Relaxed structures from a DFT study of these cases:
- MoOCl4 adsorbed on a full inhibitor layer of butanethiol (bound by BuSH → C4H9S* + ½ H2; 5.9 per nm²) on bare Mo(110)
- the reaction MoOCl4 → MoCl4* + O* at a full inhibitor layer of butanethiol (bound by BuSH → C4H9S* + ½ H2; 5.9 per nm²) on bare Mo(110)
- the reaction [C4H9S]* + MoOCl4 → Cl* + [C4H9S]MoOCl3* at a full inhibitor layer of butanethiol (bound by BuSH → C4H9S* + ½ H2; 5.9 per nm²) on bare Mo(110)
- the reaction MoOCl4 → MoOCl4* (between the inhibitors) at a full inhibitor layer of butanethiol (bound by BuSH → C4H9S* + ½ H2; 5.9 per nm²) on bare Mo(110)
- MoOCl4 adsorbed on a full inhibitor layer of butanethiol (bound by BuSH → C4H9S* + ½ H2; 5.9 per nm²), less one molecule per cell, on bare Mo(110)
- the reaction MoOCl4 → MoOCl3* + Cl* at a full inhibitor layer of butanethiol (bound by BuSH → C4H9S* + ½ H2; 5.9 per nm²), less one molecule per cell, on bare Mo(110)

They can include metastable forms and reference structures, such as a clean host or a free molecule. Learned potentials proposed many of the starting structures, and made any amorphous part.

A slab (C32Cl4H72Mo89OS8, net moment 0.8 μB), relaxed in r2SCAN+rVV10 with the first 44 atoms held:
206
Lattice="12.9631 0 0 -6.1003 11.8623 0 0 0 27.5" pbc="T T F"
Mo 6.482 0 6
Mo 9.15 0.539 6
Mo 11.819 1.078 6
Mo 1.525 1.618 6
Mo 4.194 2.157 6
Mo 6.863 2.696 6
Mo 9.532 3.235 6
Mo -0.762 3.774 6
Mo 1.906 4.314 6
Mo 4.575 4.853 6
Mo 7.244 5.392 6
Mo -3.05 5.931 6
Mo -0.381 6.47 6
Mo 2.288 7.01 6
Mo 4.957 7.549 6
Mo 7.625 8.088 6
Mo -2.669 8.627 6
Mo 0 9.166 6
Mo 2.669 9.706 6
Mo 5.338 10.245 6
Mo -4.957 10.784 6
Mo -2.288 11.323 6
Mo 0 0 8.223
Mo 2.669 0.539 8.223
Mo 5.338 1.078 8.223
Mo 8.007 1.618 8.223
Mo 10.676 2.157 8.223
Mo 0.381 2.696 8.223
Mo 3.05 3.235 8.223
Mo 5.719 3.774 8.223
Mo 8.388 4.314 8.223
Mo -1.906 4.853 8.223
Mo 0.763 5.392 8.223
Mo 3.431 5.931 8.223
Mo 6.1 6.47 8.223
Mo 8.769 7.01 8.223
Mo -1.525 7.549 8.223
Mo 1.144 8.088 8.223
Mo 3.813 8.627 8.223
Mo 6.482 9.166 8.223
Mo -3.813 9.706 8.223
Mo -1.144 10.245 8.223
Mo 1.525 10.784 8.223
Mo 4.194 11.323 8.223
Mo 9.132 0.514 10.434
Mo 11.805 1.102 10.393
Mo 1.55 1.623 10.438
Mo 4.186 2.17 10.44
Mo 1.892 4.351 10.439
Mo 4.575 4.864 10.42
Mo 7.263 5.375 10.427
Mo -3.044 5.932 10.443
Mo 7.6 8.104 10.416
Mo -2.663 8.597 10.405
Mo 5.345 10.213 10.429
Mo -4.936 10.794 10.418
Mo 6.499 0.012 10.502
Mo 6.844 2.706 10.459
Mo 9.525 3.226 10.518
Mo -0.762 3.762 10.47
Mo -0.407 6.461 10.503
Mo 2.284 7.027 10.471
Mo 4.964 7.535 10.474
Mo 0 9.191 10.466
Mo 2.668 9.696 10.461
Mo -2.268 11.35 10.493
Mo 0.024 0.013 12.522
Mo 8.746 7.018 12.522
Mo 4.291 11.339 12.487
Mo 0.375 2.698 12.589
Mo 3.073 3.22 12.554
Mo 5.755 3.83 12.554
Mo 6.096 6.531 12.619
Mo 1.115 8.085 12.6
Mo -3.781 9.681 12.563
Mo -1.258 10.168 12.553
Mo 2.614 0.545 12.736
Mo 8.007 1.701 12.732
Mo 10.651 2.078 12.673
Mo 8.385 4.36 12.676
Mo -1.87 4.781 12.735
Mo 0.859 5.363 12.727
Mo 3.453 5.866 12.691
Mo -1.525 7.478 12.734
Mo 6.535 9.25 12.654
Mo 5.349 1.036 12.753
Mo 3.846 8.589 12.773
Mo 1.619 10.836 12.889
O 2.29 9.097 14.021
S -4.885 10.911 14.342
S 9.203 0.329 14.374
S -3.026 6.224 14.393
S -0.233 11.24 14.411
S 3.674 1.953 14.458
S -1.116 3.056 14.474
S 7.117 3.229 14.522
S 5.593 8.032 14.458
Mo 2.049 7.09 14.758
Cl -0.271 8.04 14.892
Cl 3.909 5.578 15.087
Cl 0.884 5.074 15.269
H 11.486 1.222 15.913
H 9.009 3.833 15.866
H 7.741 5.06 15.92
H 2.086 2.784 15.973
C 7.939 3.991 16.013
H -2.735 7.939 16.002
H 7.311 8.406 16.024
H 4.401 0.009 16.13
C 11.442 2.294 16.119
C -3.01 6.888 16.125
C -5.235 11.239 16.135
C 8.906 0.157 16.199
H 0.848 0.466 16.205
C 2.959 2.154 16.158
C 6.237 8.276 16.173
C -0.641 11.616 16.165
H 10.403 2.562 16.308
H 6.707 10.887 16.273
H 1.761 11.736 16.273
H 6.011 0.674 16.376
H 8.91 6.834 16.447
H 3.557 10.018 16.39
H 2.639 1.164 16.477
H 5.805 9.215 16.521
H 9.037 1.15 16.629
H -1.082 6.107 16.631
H 6.207 6.197 16.757
H 4.737 11.28 16.778
H 4.198 3.758 16.867
C 3.684 10.992 16.873
H -4.263 9.522 16.994
H 0.588 10.017 16.978
H -3.268 10.957 16.979
H 0.395 2.435 17.097
C -2.082 6.158 17.065
H -1.126 9.756 17.118
C -4.293 10.606 17.135
C 3.868 2.771 17.196
H -2.428 5.128 17.194
C 5.934 7.175 17.168
Cl 2.186 7.717 17.151
C -0.356 10.532 17.184
H 4.761 2.156 17.338
H 7.383 2.344 17.289
C -0.653 2.663 17.305
C 7.457 3.436 17.341
H 4.857 7.139 17.36
H -0.697 3.737 17.502
H 6.448 3.801 17.553
H 9.424 3.534 18.192
H 11.944 0.802 18.322
H 7.771 7.284 18.291
H -1.668 7.889 18.252
C 3.298 10.888 18.348
H 2.211 3.487 18.363
C -2.009 6.861 18.416
H 2.276 10.511 18.401
C 11.848 1.872 18.533
C 3.114 2.887 18.519
C 8.405 3.817 18.476
C 6.699 7.432 18.467
H 6.581 0.013 18.633
H 8.422 4.907 18.592
C -4.748 10.928 18.556
C -0.327 11.134 18.588
H 1.373 0.151 18.7
H 10.777 2.045 18.692
H 4.213 8.97 18.707
H 7.166 10.635 18.656
H 9.394 0.028 18.795
H 2.779 1.887 18.821
H 6.586 8.483 18.751
H -1.252 11.699 18.768
H -3.012 6.932 18.856
H -0.065 6.082 18.955
C 4.203 9.968 19.149
H 5.226 10.351 19.179
H 4.249 4.518 19.361
H 6.297 5.496 19.351
C -1.069 6.157 19.382
H -3.933 9.158 19.503
H 0.745 9.464 19.464
C 3.952 3.502 19.626
H -1.43 5.148 19.597
C 6.231 6.553 19.615
C -3.922 10.243 19.632
H -2.883 10.57 19.598
H 0.708 2.007 19.707
H 8.045 2.064 19.696
H -0.987 9.415 19.736
C -0.128 10.085 19.675
C -0.359 2.211 19.81
H 4.858 2.916 19.8
C 8.053 3.153 19.799
H 5.188 6.766 19.861
H -0.461 3.268 20.063
H 7.066 3.459 20.149
H 3.856 9.873 20.181
H -0.994 6.692 20.331
H 6.831 6.71 20.515
H 8.776 3.41 20.577
H 3.399 3.552 20.566
H -4.309 10.466 20.629
H -0.732 1.625 20.653
H 0.005 10.548 20.655

A slab (C32H72Mo88S8), relaxed in r2SCAN+rVV10 with the first 44 atoms held:
200
Lattice="12.9631 0 0 -6.1003 11.8623 0 0 0 27.5" pbc="T T F"
Mo 6.482 0 6
Mo 9.15 0.539 6
Mo 11.819 1.078 6
Mo 1.525 1.618 6
Mo 4.194 2.157 6
Mo 6.863 2.696 6
Mo 9.532 3.235 6
Mo -0.762 3.774 6
Mo 1.906 4.314 6
Mo 4.575 4.853 6
Mo 7.244 5.392 6
Mo -3.05 5.931 6
Mo -0.381 6.47 6
Mo 2.288 7.01 6
Mo 4.957 7.549 6
Mo 7.625 8.088 6
Mo -2.669 8.627 6
Mo 0 9.166 6
Mo 2.669 9.706 6
Mo 5.338 10.245 6
Mo -4.957 10.784 6
Mo -2.288 11.323 6
Mo 0 0 8.223
Mo 2.669 0.539 8.223
Mo 5.338 1.078 8.223
Mo 8.007 1.618 8.223
Mo 10.676 2.157 8.223
Mo 0.381 2.696 8.223
Mo 3.05 3.235 8.223
Mo 5.719 3.774 8.223
Mo 8.388 4.314 8.223
Mo -1.906 4.853 8.223
Mo 0.763 5.392 8.223
Mo 3.431 5.931 8.223
Mo 6.1 6.47 8.223
Mo 8.769 7.01 8.223
Mo -1.525 7.549 8.223
Mo 1.144 8.088 8.223
Mo 3.813 8.627 8.223
Mo 6.482 9.166 8.223
Mo -3.813 9.706 8.223
Mo -1.144 10.245 8.223
Mo 1.525 10.784 8.223
Mo 4.194 11.323 8.223
Mo 9.145 0.514 10.443
Mo 11.818 1.092 10.416
Mo 1.544 1.614 10.449
Mo -0.753 3.763 10.443
Mo 1.903 4.352 10.447
Mo 4.563 4.865 10.448
Mo 7.267 5.368 10.407
Mo 4.96 7.55 10.443
Mo -2.669 8.611 10.421
Mo 2.676 9.732 10.419
Mo 5.363 10.232 10.444
Mo 4.184 2.179 10.451
Mo 6.852 2.676 10.481
Mo 9.548 3.236 10.469
Mo -3.044 5.931 10.455
Mo -0.393 6.453 10.471
Mo 2.282 7.026 10.461
Mo 7.611 8.089 10.458
Mo 0.016 9.183 10.476
Mo -4.966 10.766 10.461
Mo -2.279 11.334 10.495
Mo 0.377 11.859 10.492
Mo 3.779 8.661 12.539
Mo 2.628 0.544 12.634
Mo 8.038 1.678 12.617
Mo 10.671 2.137 12.596
Mo 0.394 2.734 12.587
Mo 3.063 3.291 12.629
Mo 5.735 3.791 12.617
Mo 8.369 4.322 12.607
Mo 0.838 5.457 12.594
Mo 6.134 6.452 12.57
Mo 8.745 6.97 12.608
Mo -1.472 7.567 12.641
Mo 1.136 8.091 12.588
Mo -3.83 9.704 12.621
Mo -1.262 10.125 12.636
Mo 4.21 11.375 12.605
Mo 6.849 11.852 12.576
Mo -1.914 4.838 12.738
Mo 3.434 5.948 12.688
Mo 5.293 1.068 12.761
Mo 6.444 9.138 12.752
Mo 1.574 10.812 12.81
S 4.887 7.446 14.334
S -2.661 6.45 14.415
S -5.284 10.529 14.409
S -0.15 11.232 14.403
S 3.608 1.863 14.478
S 7.284 3.148 14.483
S -1.059 3.161 14.464
S 3.062 11.601 14.7
H 5.195 5.01 15.749
H 4.248 9.763 15.696
H 11.962 1.225 15.846
H 1.679 1.378 15.809
H 9.155 3.974 15.767
H -0.136 7.298 15.787
H 2.508 9.558 15.9
C 2.748 1.3 16.029
H 10.414 2.056 16.021
C 11.496 2.203 16.007
C 8.092 3.873 16.006
H -0.313 5.566 15.976
C 3.33 10.276 15.981
H 7.667 4.875 16.12
H 3.004 0.243 16.159
C -2.146 6.67 16.171
C 4.988 7.105 16.165
H 8.072 8.282 16.187
C 7.347 10.295 16.231
C -0.081 11.692 16.173
H 6.997 0.309 16.278
H 5.254 0.596 16.293
H 6.276 10.085 16.307
H 3.64 5.456 16.42
C -0.655 6.529 16.372
H 6.007 7.393 16.439
C 4.715 5.652 16.499
H -2.497 7.664 16.45
H 4.282 7.785 16.643
H -2.707 5.927 16.748
H -3.713 9.459 16.727
H -5.413 11.256 16.713
C 8.192 9.181 16.807
H 8.308 2.008 17.033
H 2.853 3.186 17.037
H 0.522 9.811 17.038
H -1.218 10.041 16.954
C 3.157 2.148 17.216
C 7.859 2.992 17.218
H 0.113 3.105 17.155
C -0.271 10.558 17.157
H 4.251 2.165 17.297
H 6.783 2.82 17.342
C -0.962 2.9 17.252
H -1.448 3.879 17.342
C 3.429 10.902 17.359
H 4.258 11.619 17.368
H 1.785 7.145 17.501
H 2.525 11.488 17.562
H 1.494 5.44 17.83
C -0.299 6.653 17.848
C 5.245 5.288 17.886
H 6.329 5.437 17.881
H 5.084 4.218 18.055
C 1.185 6.454 18.102
H 8.433 6.796 18.207
H -0.61 7.639 18.208
H 6.76 8.672 18.325
C 7.835 8.874 18.259
H 4.574 9.359 18.317
H 9.512 3.728 18.383
H -0.873 5.921 18.43
H 2.842 9.121 18.425
H 12.297 1.144 18.464
C 2.562 1.648 18.527
H 1.47 1.668 18.459
H 10.681 1.799 18.543
C 11.737 2.086 18.515
C 8.434 3.578 18.504
C 3.627 9.885 18.478
C -0.264 11.11 18.583
H 2.836 0.596 18.674
H 8.011 4.571 18.679
H 0.672 11.657 18.747
H -1.062 11.855 18.679
C 8.605 7.685 18.819
H -3.281 7.871 18.82
H -4.948 9.764 18.874
C 4.646 6.072 19.046
H 4.841 7.143 18.954
H 3.565 5.939 19.095
H 1.436 6.614 19.154
H -1.379 9.516 19.541
H 8.584 1.693 19.572
H 2.769 3.53 19.585
H 0.372 9.298 19.591
C 3.026 2.475 19.719
C 8.162 2.692 19.712
C -0.427 10.042 19.654
H 4.112 2.416 19.834
C -0.869 2.847 19.784
H 0.174 3.175 19.768
H 8.301 7.452 19.841
H 7.085 2.573 19.868
H -1.491 3.74 19.885
C 3.629 10.528 19.858
H 4.406 11.295 19.931
H 5.069 5.74 19.997
H 2.67 11.01 20.066
H 8.589 3.111 20.625
H 3.808 9.793 20.646
H 2.57 2.135 20.651
H -1.016 2.236 20.677
H -0.402 10.474 20.656

A slab (C32Cl4H72Mo89OS8), relaxed in r2SCAN+rVV10 with the first 44 atoms held:
206
Lattice="12.9631 0 0 -6.1003 11.8623 0 0 0 27.5" pbc="T T F"
Mo 6.482 0 6
Mo 9.15 0.539 6
Mo 11.819 1.078 6
Mo 1.525 1.618 6
Mo 4.194 2.157 6
Mo 6.863 2.696 6
Mo 9.532 3.235 6
Mo -0.762 3.774 6
Mo 1.906 4.314 6
Mo 4.575 4.853 6
Mo 7.244 5.392 6
Mo -3.05 5.931 6
Mo -0.381 6.47 6
Mo 2.288 7.01 6
Mo 4.957 7.549 6
Mo 7.625 8.088 6
Mo -2.669 8.627 6
Mo 0 9.166 6
Mo 2.669 9.706 6
Mo 5.338 10.245 6
Mo -4.957 10.784 6
Mo -2.288 11.323 6
Mo 0 0 8.223
Mo 2.669 0.539 8.223
Mo 5.338 1.078 8.223
Mo 8.007 1.618 8.223
Mo 10.676 2.157 8.223
Mo 0.381 2.696 8.223
Mo 3.05 3.235 8.223
Mo 5.719 3.774 8.223
Mo 8.388 4.314 8.223
Mo -1.906 4.853 8.223
Mo 0.763 5.392 8.223
Mo 3.431 5.931 8.223
Mo 6.1 6.47 8.223
Mo 8.769 7.01 8.223
Mo -1.525 7.549 8.223
Mo 1.144 8.088 8.223
Mo 3.813 8.627 8.223
Mo 6.482 9.166 8.223
Mo -3.813 9.706 8.223
Mo -1.144 10.245 8.223
Mo 1.525 10.784 8.223
Mo 4.194 11.323 8.223
Mo 9.148 0.513 10.431
Mo 11.812 1.105 10.4
Mo 1.559 1.617 10.434
Mo -0.755 3.757 10.444
Mo 1.891 4.345 10.434
Mo 4.6 4.853 10.436
Mo 2.274 7.031 10.442
Mo 7.597 8.093 10.437
Mo -2.664 8.596 10.393
Mo -0.017 9.194 10.447
Mo 2.666 9.704 10.449
Mo 5.346 10.204 10.442
Mo -4.941 10.797 10.412
Mo 6.502 0.021 10.502
Mo 4.181 2.166 10.452
Mo 6.869 2.681 10.474
Mo 9.506 3.219 10.504
Mo 7.257 5.378 10.45
Mo 9.912 5.924 10.45
Mo -0.411 6.482 10.453
Mo 4.973 7.533 10.499
Mo -2.267 11.359 10.498
Mo 0.02 0.034 12.525
Mo 5.727 3.835 12.514
Mo 1.092 8.09 12.525
Mo 4.289 11.363 12.491
Mo 0.332 2.724 12.606
Mo 3.005 3.194 12.561
Mo -1.889 4.859 12.563
Mo 3.402 5.911 12.626
Mo 8.746 7.028 12.552
Mo -3.765 9.666 12.551
Mo -1.247 10.176 12.552
Mo 2.608 0.515 12.735
Mo 10.692 2.118 12.684
Mo 0.836 5.363 12.713
Mo 6.548 9.28 12.68
Mo 5.341 1.068 12.803
Mo 8.046 1.704 12.768
Mo 8.413 4.36 12.767
Mo 6.082 6.552 12.766
Mo -1.53 7.493 12.756
Mo 3.835 8.59 12.797
Mo 1.603 10.845 12.826
O 2.209 9.135 13.955
S -4.892 10.8 14.317
S 9.219 0.212 14.421
S -3.068 6 14.362
S -0.225 11.222 14.433
S 3.628 1.905 14.478
Cl 4.864 5.136 14.488
S 5.502 8.168 14.493
S -1.051 2.925 14.621
Mo 2.097 7.11 14.559
S 7.459 3.12 14.69
Cl -0.31 7.878 14.959
Cl 1.364 4.926 15.218
H 0.43 1.367 15.599
H 11.737 0.823 15.815
C -0.564 1.684 15.903
H 2.434 10.401 15.95
H 9.272 2.258 16.068
H 9.175 4.011 16.11
C 2.698 11.446 16.123
H -1.816 11.518 16.129
C 3.092 2.09 16.25
H 2.033 2.334 16.168
C 8.587 3.099 16.17
H -0.963 5.548 16.217
C -2.93 6.397 16.184
H -2.748 7.473 16.177
C -4.9 10.863 16.167
C -0.731 11.448 16.202
H 6.708 6.292 16.302
C 5.766 8.223 16.323
H 7.909 0.149 16.405
H 7.008 10.84 16.448
H -4.524 11.854 16.405
H 5.755 0.576 16.466
H 3.683 4.127 16.515
H 6.619 8.877 16.477
H 9.041 6.21 16.607
H -4.418 8.806 16.622
H -3.042 9.877 16.608
H 3.21 1.121 16.737
H 4.859 8.684 16.716
C -1.812 5.658 16.892
H 5.063 6.297 16.931
C 6.004 6.851 16.929
Cl 2.521 7.671 16.92
C -4.095 9.813 16.897
H 4.661 10.999 16.882
C 3.815 3.171 17.022
H 0.712 10.059 17.048
H 4.89 2.967 17.058
H -2.129 4.646 17.149
H -0.925 9.493 17.074
C -0.315 10.389 17.207
C 3.773 11.568 17.181
H 10.183 0.747 17.303
C -0.562 2.309 17.287
H 0.008 3.244 17.258
C 7.775 3.044 17.45
H 7.04 3.858 17.45
H 7.192 2.113 17.48
H 11.379 2.594 17.56
H -1.048 7.409 17.854
H 1.059 1.182 18.139
C -1.356 6.399 18.146
H 0.65 5.592 18.16
H 12.459 0.421 18.318
H 7.535 7.419 18.319
C 0.008 1.387 18.361
C 3.235 3.282 18.431
H 2.147 3.383 18.351
C 6.549 6.947 18.352
C -4.256 10.044 18.403
H 3.017 9.971 18.396
C 3.235 11.037 18.51
C -0.468 10.922 18.633
H -3.956 11.074 18.63
H 6.183 0.005 18.722
H 9.403 2.355 18.68
C 8.636 3.137 18.707
H 9.173 4.093 18.708
H 3.508 5.407 18.668
H 6.712 5.93 18.728
H 7.642 9.984 18.659
H 2.278 11.53 18.713
C -0.195 5.705 18.843
H -2.195 6.512 18.841
H -1.518 11.175 18.821
H 3.423 2.355 18.988
H 5.526 8.748 18.997
H -2.41 9.087 18.981
H 4.879 4.444 19.236
C 3.788 4.484 19.181
H -0.493 4.716 19.198
H -3.815 8.06 19.17
C 5.647 7.711 19.313
C -3.459 9.085 19.268
H 4.649 7.272 19.353
H 1.093 9.725 19.543
H 5.144 10.815 19.533
H -0.489 8.983 19.621
H 0.152 6.281 19.704
C 0.034 9.938 19.684
C 4.162 11.267 19.694
C -0.095 1.96 19.767
H 10.417 0.47 19.875
H 0.544 2.837 19.885
H 7.294 2.041 20.011
H -1.119 2.27 19.994
C 7.819 3 19.985
H 7.067 3.788 20.059
H 3.405 4.534 20.202
H 6.062 7.719 20.323
H -3.52 9.359 20.323
H 0.205 1.226 20.518
H 3.746 10.83 20.604
H -0.107 10.33 20.693
H 8.452 3.059 20.872

A slab (C32Cl4H72Mo89OS8), relaxed in r2SCAN+rVV10 with the first 44 atoms held:
206
Lattice="12.9631 0 0 -6.1003 11.8623 0 0 0 27.5" pbc="T T F"
Mo 6.482 0 6
Mo 9.15 0.539 6
Mo 11.819 1.078 6
Mo 1.525 1.618 6
Mo 4.194 2.157 6
Mo 6.863 2.696 6
Mo 9.532 3.235 6
Mo -0.762 3.774 6
Mo 1.906 4.314 6
Mo 4.575 4.853 6
Mo 7.244 5.392 6
Mo -3.05 5.931 6
Mo -0.381 6.47 6
Mo 2.288 7.01 6
Mo 4.957 7.549 6
Mo 7.625 8.088 6
Mo -2.669 8.627 6
Mo 0 9.166 6
Mo 2.669 9.706 6
Mo 5.338 10.245 6
Mo -4.957 10.784 6
Mo -2.288 11.323 6
Mo 0 0 8.223
Mo 2.669 0.539 8.223
Mo 5.338 1.078 8.223
Mo 8.007 1.618 8.223
Mo 10.676 2.157 8.223
Mo 0.381 2.696 8.223
Mo 3.05 3.235 8.223
Mo 5.719 3.774 8.223
Mo 8.388 4.314 8.223
Mo -1.906 4.853 8.223
Mo 0.763 5.392 8.223
Mo 3.431 5.931 8.223
Mo 6.1 6.47 8.223
Mo 8.769 7.01 8.223
Mo -1.525 7.549 8.223
Mo 1.144 8.088 8.223
Mo 3.813 8.627 8.223
Mo 6.482 9.166 8.223
Mo -3.813 9.706 8.223
Mo -1.144 10.245 8.223
Mo 1.525 10.784 8.223
Mo 4.194 11.323 8.223
Mo 9.144 0.505 10.436
Mo 11.81 1.103 10.402
Mo 1.553 1.615 10.435
Mo 4.181 2.167 10.45
Mo -0.752 3.759 10.441
Mo 1.893 4.343 10.434
Mo 4.607 4.847 10.437
Mo 7.255 5.377 10.447
Mo 9.912 5.927 10.448
Mo -0.411 6.481 10.449
Mo 2.276 7.028 10.442
Mo 7.598 8.095 10.434
Mo -2.663 8.6 10.401
Mo 5.351 10.212 10.438
Mo -4.941 10.797 10.415
Mo 6.492 0 10.486
Mo 6.881 2.669 10.478
Mo 9.517 3.234 10.471
Mo 4.972 7.535 10.502
Mo -0.01 9.195 10.464
Mo 2.681 9.701 10.458
Mo -2.268 11.355 10.504
Mo 0.001 0.032 12.53
Mo 5.73 3.837 12.546
Mo 8.738 7.029 12.548
Mo 1.09 8.072 12.544
Mo 4.252 11.407 12.533
Mo 8.027 1.705 12.629
Mo 0.326 2.724 12.613
Mo 2.998 3.189 12.553
Mo -1.885 4.849 12.561
Mo 3.392 5.925 12.631
Mo -3.776 9.674 12.564
Mo -1.248 10.173 12.561
Mo 2.606 0.51 12.74
Mo 10.668 2.128 12.662
Mo 8.401 4.355 12.749
Mo 0.825 5.354 12.709
Mo -1.53 7.486 12.746
Mo 6.542 9.275 12.68
Mo 5.327 1.096 12.785
Mo 6.089 6.55 12.751
Mo 3.849 8.645 12.78
Mo 1.678 10.811 12.893
O 2.237 9.063 13.993
S -3.071 5.998 14.347
S -4.88 10.843 14.336
S -0.138 11.275 14.39
S 3.629 1.893 14.465
Cl 4.867 5.139 14.491
S 5.565 8.137 14.515
S 9.307 0.025 14.628
S -1.101 2.937 14.604
S 7.493 3.04 14.645
Mo 2.113 7.034 14.554
Cl -0.295 7.87 14.949
Cl 1.329 4.872 15.219
H 0.331 1.389 15.637
H 4.86 10.646 15.821
H 11.626 0.882 15.873
C -0.655 1.73 15.935
H 3.288 9.845 15.95
C 3.798 10.805 16.025
H 9.241 2.207 16.082
H 9.197 3.975 16.065
H -2.754 7.511 16.12
H 6.864 0.512 16.243
H 2.06 2.212 16.204
C 8.587 3.078 16.152
H -0.976 5.563 16.224
H 6.872 6.087 16.215
C -2.935 6.435 16.151
H 7.154 8.587 16.22
C -4.864 10.933 16.191
C -0.06 11.659 16.182
C 3.128 1.99 16.251
C 6.176 8.113 16.271
H 1.393 0.121 16.406
H 5.112 0.322 16.409
H 3.697 4.029 16.517
H -2.828 10.314 16.51
H 7.083 10.682 16.504
H 9.036 6.253 16.568
H 3.273 1.001 16.693
H 5.476 8.741 16.823
H -4 9.038 16.753
H 1.094 9.962 16.845
C -1.828 5.712 16.889
C 6.286 6.73 16.882
Cl 2.749 7.461 16.892
H -0.63 9.721 16.921
C -3.827 10.105 16.911
H 4.931 2.882 17.021
C 3.853 3.072 17.019
H 5.291 6.287 16.968
C 0.152 10.465 17.089
H -2.163 4.716 17.185
C -0.642 2.384 17.305
H -0.041 3.299 17.266
H 10.157 0.59 17.392
C 7.764 3.075 17.427
H 7.05 3.907 17.409
C 3.582 11.465 17.372
H 7.161 2.162 17.476
H 2.515 11.642 17.53
H 11.306 2.698 17.566
H -1.045 7.488 17.782
C -1.374 6.498 18.115
H 0.937 1.214 18.188
H 0.617 5.656 18.196
H 7.95 7.199 18.18
C 6.941 6.78 18.265
H 12.31 0.512 18.37
C -0.108 1.461 18.398
C 3.322 3.183 18.446
H 2.233 3.297 18.405
C -3.895 10.431 18.408
H 5.211 10.479 18.36
H 3.693 9.621 18.474
C 4.134 10.622 18.516
H 7.072 5.75 18.614
C 0.143 10.895 18.557
H -3.512 11.446 18.567
H 9.372 2.357 18.66
C 8.628 3.16 18.684
H 9.19 4.101 18.681
H 3.648 5.305 18.67
H -4.947 10.46 18.718
H 0.811 11.753 18.696
H -2.223 6.659 18.791
H -0.859 11.256 18.822
C -0.24 5.807 18.858
H -2.118 9.31 18.93
H 3.52 2.254 18.995
H 6.155 8.634 19.091
H 5.014 4.312 19.197
C 3.922 4.377 19.177
H -0.563 4.836 19.237
H 1.57 9.418 19.241
H 5.107 7.24 19.329
C 6.15 7.564 19.305
H -3.622 8.466 19.267
C -3.14 9.445 19.281
H -0.096 8.902 19.385
C 0.565 9.765 19.486
H 0.101 6.402 19.708
C -0.2 2.065 19.793
H 10.479 0.375 19.946
H 0.45 2.937 19.888
C 3.9 11.257 19.88
H 7.239 2.118 19.983
H -1.22 2.391 20.016
C 7.814 3.049 19.966
H 7.105 3.874 20.06
H 2.833 11.398 20.067
H 3.571 4.436 20.209
H 6.573 7.429 20.302
H -3.098 9.781 20.318
H 0.55 10.078 20.532
H 0.095 1.344 20.557
H 4.299 10.635 20.684
H 8.456 3.061 20.849
